Relaxed structures: Hg0.6875Mg0.3125Te/Cd0.25Mg0.75Te on CdTe(110)

Each layer is strained to the substrate's lattice, and an alloy is one quasirandom cell.

A superlattice of the two layers (Cd8Hg22Mg34Te64), relaxed in r2SCAN:
128
Lattice="9.232 0 0 0 13.056 0 0 0 36.5099" pbc="T T T"
Te 2.31 4.887 1.111
Te 6.924 4.878 1.108
Hg 4.619 6.544 1.124
Hg 9.231 6.534 1.109
Te 2.311 11.394 1.119
Te 6.926 11.372 1.136
Hg -0.001 13.042 1.139
Hg 4.623 13.039 1.122
Te 4.616 1.612 3.436
Hg 2.303 3.26 3.434
Hg 6.926 3.257 3.432
Te 9.192 8.186 3.413
Mg 6.906 9.802 3.438
Te -0.001 1.605 3.468
Te 4.649 8.159 3.469
Hg 2.31 9.778 3.454
Te 2.324 4.931 5.728
Te 6.891 4.926 5.727
Mg 4.607 6.535 5.739
Hg 9.221 6.543 5.731
Te 6.971 11.384 5.733
Hg 4.629 13.013 5.738
Mg 9.227 13.029 5.731
Te 2.275 11.417 5.779
Te 0.002 1.601 7.998
Te 4.621 1.619 8.035
Hg 2.306 3.258 8.021
Hg 6.934 3.256 8.019
Te 4.62 8.19 7.986
Te 9.228 8.222 8.031
Mg 2.32 9.761 8.026
Mg 6.912 9.783 8.02
Te 2.309 4.907 10.327
Te 6.927 4.899 10.325
Hg 0 6.545 10.329
Hg 4.62 6.553 10.325
Te 2.312 11.376 10.304
Te 6.926 11.352 10.325
Hg 4.623 13.018 10.332
Hg 9.231 13.025 10.32
Te 4.616 1.608 12.636
Te 9.231 1.602 12.64
Hg 2.304 3.256 12.631
Hg 6.925 3.254 12.631
Te 9.193 8.191 12.642
Mg 6.907 9.804 12.638
Te 4.648 8.166 12.669
Hg 2.309 9.784 12.652
Te 2.326 4.933 14.926
Te 6.887 4.928 14.927
Mg 4.607 6.545 14.94
Te 6.971 11.388 14.931
Hg 4.629 13.016 14.942
Mg 9.225 13.039 14.911
Hg 9.22 6.544 14.954
Te 2.272 11.423 14.973
Te 0 1.613 17.176
Hg 2.31 3.266 17.222
Hg 6.926 3.267 17.225
Te 4.618 8.171 17.21
Mg 2.318 9.762 17.218
Mg 6.911 9.778 17.216
Te 4.619 1.612 17.256
Te 9.228 8.211 17.275
Te 2.309 4.966 19.51
Te 6.925 4.965 19.51
Mg 0.001 6.537 19.506
Mg 4.617 6.542 19.487
Te 2.34 11.419 19.465
Te 6.888 11.397 19.494
Mg 4.621 13.034 19.514
Cd 9.224 13.025 19.483
Te 0 1.619 21.789
Te 4.617 1.604 21.777
Cd 2.312 3.269 21.781
Cd 6.92 3.271 21.782
Te 4.651 8.148 21.772
Te 9.201 8.156 21.783
Cd 2.311 9.776 21.781
Mg 6.924 9.79 21.777
Mg 4.617 6.526 24.045
Te 6.922 11.435 24.039
Mg 9.226 13.034 24.045
Te 2.309 4.942 24.08
Te 6.923 4.938 24.082
Mg -0.001 6.527 24.051
Te 2.31 11.458 24.072
Mg 4.623 13.044 24.052
Te 4.617 1.651 26.301
Te 9.23 1.673 26.266
Mg 2.314 3.252 26.306
Mg 6.917 3.252 26.306
Te 4.617 8.18 26.299
Te 9.23 8.184 26.302
Mg 2.309 9.768 26.295
Mg 6.923 9.779 26.293
Te 2.309 4.938 28.535
Te 6.924 4.935 28.534
Te 2.34 11.43 28.535
Mg 0 6.527 28.556
Mg 4.618 6.528 28.557
Te 6.89 11.408 28.561
Cd 9.226 13.039 28.551
Mg 4.622 13.052 28.552
Te 4.617 1.605 30.83
Cd 2.315 3.275 30.838
Cd 6.919 3.275 30.838
Te 4.652 8.146 30.834
Te 9.202 8.152 30.827
Cd 2.312 9.774 30.844
Mg 6.925 9.789 30.838
Te 0.001 1.625 30.864
Te 2.31 4.94 33.141
Te 6.925 4.937 33.142
Mg 0 6.521 33.093
Mg 4.618 6.52 33.104
Te 6.924 11.441 33.094
Te 2.311 11.463 33.132
Mg 4.624 13.042 33.103
Mg 9.227 13.035 33.118
Te 0 1.666 35.342
Te 4.618 1.671 35.326
Te 4.62 8.213 35.324
Te 9.23 8.213 35.309
Mg 6.926 9.794 35.348
Mg 2.309 3.244 35.362
Mg 6.925 3.242 35.359
Mg 2.308 9.778 35.355
